Relaxed point defects in UCoC2 (P4/nmm)

Each is one defect in a periodic cell, named by the atoms that it adds and removes. Nearby atoms may have rearranged, and its site needn't be the most stable one. Unless it was free, the lattice is the bulk crystal's, which may come from another functional.

Cu in place of one U atom (C48Co24CuU23, net moment 1.9 μB), relaxed in r2SCAN:
96
Lattice="6.8972 -7.0466 -0.0053 6.8972 3.5178 -7.267 6.8972 3.5288 7.2723" pbc="T T T"
Co 11.219 -0.878 -7.241
U 9.491 -0.881 -4.943
U 12.946 -0.896 -4.925
U 6.048 2.642 -4.949
U 9.475 2.64 -4.95
C 14.659 -2.619 -4.807
C 7.761 0.882 -4.662
C 11.207 0.88 -4.66
C 11.233 -2.644 -4.648
Cu 14.658 -3.035 -2.89
C 9.507 -4.376 -2.596
C 6.043 -0.871 -2.587
C 9.497 -0.883 -2.583
C 12.901 -0.862 -2.557
C 16.41 -0.866 -2.558
C 12.926 2.65 -2.581
C 6.076 2.694 -2.539
C 9.438 2.696 -2.541
U 7.76 -2.625 -2.311
U 11.281 -2.628 -2.296
U 14.658 0.826 -2.286
U 4.313 0.886 -2.312
U 7.759 0.924 -2.293
U 11.194 0.903 -2.297
U 11.142 4.414 -2.292
C 6.045 -4.395 -1.129
C 9.493 -4.392 -1.132
C 2.593 -0.881 -1.132
C 6.041 -0.876 -1.119
C 9.49 -0.881 -1.118
C 12.927 -0.867 -1.108
C 16.389 -0.867 -1.11
C 6.015 2.632 -1.08
C 9.497 2.639 -1.08
C 12.934 2.644 -1.119
C 16.38 2.635 -1.117
C 12.926 6.159 -1.128
Co 7.769 -4.387 -0.02
Co 11.205 -4.397 0.027
Co 6.045 -2.641 -0.001
Co 9.489 -2.639 -0.006
Co 12.96 -2.642 -0.042
Co 4.316 -0.879 0.021
Co 7.763 -0.876 0.029
Co 11.21 -0.876 0.034
Co 14.659 -0.888 -0.014
Co 18.106 -0.874 0.028
Co 2.602 0.882 -0.038
Co 6.034 0.889 0.009
Co 9.482 0.891 0.003
Co 12.929 0.893 0.007
Co 16.391 0.893 0.013
Co 14.657 2.645 0.028
Co 7.756 2.682 -0.011
Co 11.207 2.655 0.033
Co 9.455 4.406 -0.033
Co 12.931 4.408 -0.011
C 7.762 -6.17 1.028
C 7.764 -2.65 1.145
C 4.315 -2.639 1.138
C 11.207 -2.642 1.118
C 14.658 -2.624 1.133
C 7.759 0.88 1.126
C 11.21 0.887 1.146
C 14.661 0.887 1.122
C 11.213 4.418 1.12
C 14.659 4.411 1.14
C 4.3 0.88 1.152
C 18.122 0.891 1.151
U 9.472 -4.42 2.346
U 6.03 -0.885 2.332
U 9.484 -0.889 2.325
U 12.934 -0.873 2.318
U 16.396 -0.867 2.325
U 6.025 2.635 2.324
U 9.49 2.644 2.318
U 12.94 2.65 2.326
C 7.762 -2.657 2.618
C 11.223 -2.645 2.59
C 14.659 -2.639 2.599
C 4.294 0.873 2.623
C 7.762 0.892 2.596
C 11.208 0.883 2.613
C 14.66 0.876 2.595
C 11.203 4.41 2.592
C 9.483 -0.883 4.683
C 12.935 -0.857 4.673
C 6.018 2.634 4.675
C 9.496 2.651 4.671
U 11.227 -2.615 4.959
U 14.662 -2.631 4.956
U 7.767 0.879 4.959
U 11.208 0.892 4.973
Co 12.929 -2.633 7.229
Co 9.485 0.887 7.263
Co 7.762 2.642 7.251

Cu in place of one Co atom (C48Co23CuU24, net moment 0.5 μB), relaxed in r2SCAN:
96
Lattice="6.8972 -7.0466 -0.0053 6.8972 3.5178 -7.267 6.8972 3.5288 7.2723" pbc="T T T"
Co 11.207 -0.88 -7.259
U 9.483 -0.886 -4.961
U 12.937 -0.886 -4.962
U 6.034 2.631 -4.957
U 9.482 2.628 -4.943
C 14.655 -2.651 -4.66
C 11.21 -2.648 -4.674
C 7.754 0.866 -4.666
C 11.21 0.869 -4.663
C 9.485 -4.401 -2.616
C 6.036 -0.881 -2.607
C 9.484 -0.879 -2.599
C 12.935 -0.876 -2.6
C 16.383 -0.875 -2.595
C 9.482 2.638 -2.59
C 12.929 2.641 -2.597
C 6.039 2.65 -2.598
U 7.76 -2.643 -2.31
U 11.209 -2.642 -2.31
U 14.656 -2.64 -2.314
U 4.322 0.883 -2.319
U 7.752 0.88 -2.305
U 11.209 0.88 -2.305
U 14.656 0.884 -2.308
U 11.209 4.404 -2.307
C 9.487 -4.357 -1.159
C 2.582 -0.939 -1.158
C 6.032 -4.399 -1.137
C 6.032 -0.889 -1.137
C 9.483 -0.88 -1.128
C 12.937 -0.883 -1.13
C 16.384 -0.881 -1.127
C 6.04 2.647 -1.13
C 9.481 2.637 -1.124
C 12.931 2.641 -1.128
C 16.382 2.641 -1.129
C 12.932 6.158 -1.127
Co 7.738 -4.384 0.011
Co 11.238 -4.376 0.012
Co 6.034 -2.639 -0.019
Co 9.484 -2.63 -0.014
Co 12.956 -2.614 -0.018
Co 4.322 -0.898 0.011
Co 7.758 -0.881 0.012
Co 11.21 -0.875 0.013
Co 14.67 -0.864 0.008
Co 18.105 -0.882 0.006
Cu 2.584 0.882 0.008
Co 6.049 0.883 -0.015
Co 9.479 0.876 -0.008
Co 12.933 0.881 -0.013
Co 16.388 0.887 -0.012
Co 7.763 2.644 0.012
Co 11.199 2.631 0.013
Co 14.655 2.641 0.014
Co 9.484 4.405 -0.006
Co 12.911 4.379 -0.01
Co 16.379 4.387 -0.004
Co 14.63 6.135 0.015
C 7.701 -6.162 1.15
C 4.312 -2.642 1.132
C 7.755 -2.641 1.131
C 11.215 -2.639 1.129
C 14.658 -2.641 1.127
C 7.76 0.881 1.129
C 11.208 0.88 1.129
C 14.659 0.882 1.129
C 18.103 0.884 1.129
C 11.207 4.401 1.132
C 14.652 4.403 1.135
C 4.367 0.885 1.155
U 9.485 -4.399 2.321
U 6.032 -0.885 2.308
U 9.484 -0.884 2.304
U 12.936 -0.883 2.308
U 16.382 -0.881 2.309
U 6.03 2.639 2.31
U 9.483 2.639 2.315
U 12.933 2.637 2.309
C 7.759 -2.641 2.602
C 11.211 -2.639 2.599
C 14.657 -2.644 2.593
C 4.311 0.878 2.613
C 7.758 0.877 2.599
C 11.208 0.877 2.599
C 14.657 0.88 2.599
C 11.208 4.397 2.599
C 9.484 -0.872 4.667
C 12.931 -0.868 4.664
C 6.032 2.646 4.67
C 9.48 2.65 4.66
U 14.644 -2.634 4.946
U 11.214 -2.633 4.958
U 7.758 0.888 4.961
U 11.208 0.89 4.96
Co 12.918 -2.632 7.251

Cu in place of one C atom (C47Co24CuU24), relaxed in r2SCAN:
96
Lattice="6.8972 -7.0466 -0.0053 6.8972 3.5178 -7.267 6.8972 3.5288 7.2723" pbc="T T T"
Co 11.199 -0.866 -7.253
U 9.487 -0.881 -4.962
U 12.929 -0.881 -4.918
U 6.036 2.633 -4.919
U 9.489 2.629 -4.915
C 11.213 -2.646 -4.67
C 7.76 0.879 -4.665
C 11.211 0.876 -4.67
C 14.658 -2.645 -4.344
C 9.511 -4.379 -2.632
C 6.034 -0.881 -2.6
C 9.491 -0.869 -2.598
C 12.94 -0.869 -2.569
C 16.378 -0.881 -2.571
C 6.041 2.649 -2.567
C 9.48 2.638 -2.564
C 12.93 2.638 -2.597
U 7.764 -2.624 -2.335
U 11.208 -2.63 -2.302
U 4.324 0.882 -2.336
U 7.759 0.877 -2.291
U 11.207 0.888 -2.301
U 14.661 0.889 -2.295
U 11.213 4.401 -2.296
U 14.659 -2.644 -2.21
C 6.032 -4.392 -1.155
C 9.501 -4.389 -1.16
C 2.595 -0.898 -1.153
C 12.923 6.147 -1.151
C 6.028 -0.889 -1.129
C 9.489 -0.878 -1.127
C 12.927 -0.858 -1.107
C 16.399 -0.865 -1.11
C 6.02 2.627 -1.106
C 9.494 2.622 -1.102
C 12.933 2.642 -1.126
C 16.392 2.649 -1.129
Co 2.756 0.89 -0.173
Co 7.777 -4.236 -0.144
Co 11.238 -4.366 0.018
Co 6.024 -2.622 -0.011
Co 9.518 -2.598 -0.009
Co 12.944 -2.622 0.01
Co 4.326 -0.894 0.017
Co 7.758 -0.881 0.022
Co 11.226 -0.857 0.024
Co 14.667 -0.866 0.023
Co 18.077 -0.91 0.023
Co 6.034 0.875 -0.002
Co 9.478 0.871 0
Co 12.942 0.893 -0.004
Co 16.386 0.888 -0.005
Co 7.753 2.632 0.029
Co 11.195 2.624 0.026
Co 14.662 2.647 0.021
Co 9.476 4.388 0.014
Co 12.904 4.366 -0.007
Cu 7.763 -6.164 1.07
C 4.313 -2.64 1.122
C 7.762 -2.638 1.129
C 11.207 -2.635 1.125
C 14.659 -2.638 1.138
C 4.308 0.874 1.135
C 7.756 0.875 1.13
C 11.211 0.884 1.138
C 14.665 0.892 1.128
C 18.112 0.886 1.135
C 11.214 4.404 1.128
C 14.659 4.407 1.133
U 9.489 -4.402 2.347
U 6.036 -0.886 2.309
U 9.484 -0.882 2.307
U 12.937 -0.875 2.309
U 16.385 -0.876 2.307
U 6.036 2.639 2.311
U 9.485 2.639 2.312
U 12.939 2.644 2.31
C 7.763 -2.646 2.602
C 11.215 -2.634 2.593
C 14.66 -2.642 2.604
C 4.31 0.877 2.602
C 7.759 0.876 2.599
C 11.21 0.88 2.604
C 14.663 0.882 2.595
C 11.206 4.399 2.596
C 12.918 -0.855 4.643
C 6.015 2.627 4.644
C 9.504 2.629 4.646
C 9.489 -0.872 4.666
U 11.204 -2.633 4.932
U 7.76 0.87 4.935
U 14.659 -2.639 4.97
U 11.21 0.888 4.961
Co 12.769 -2.647 7.096
Co 7.75 2.49 7.127
Co 9.5 0.869 7.26
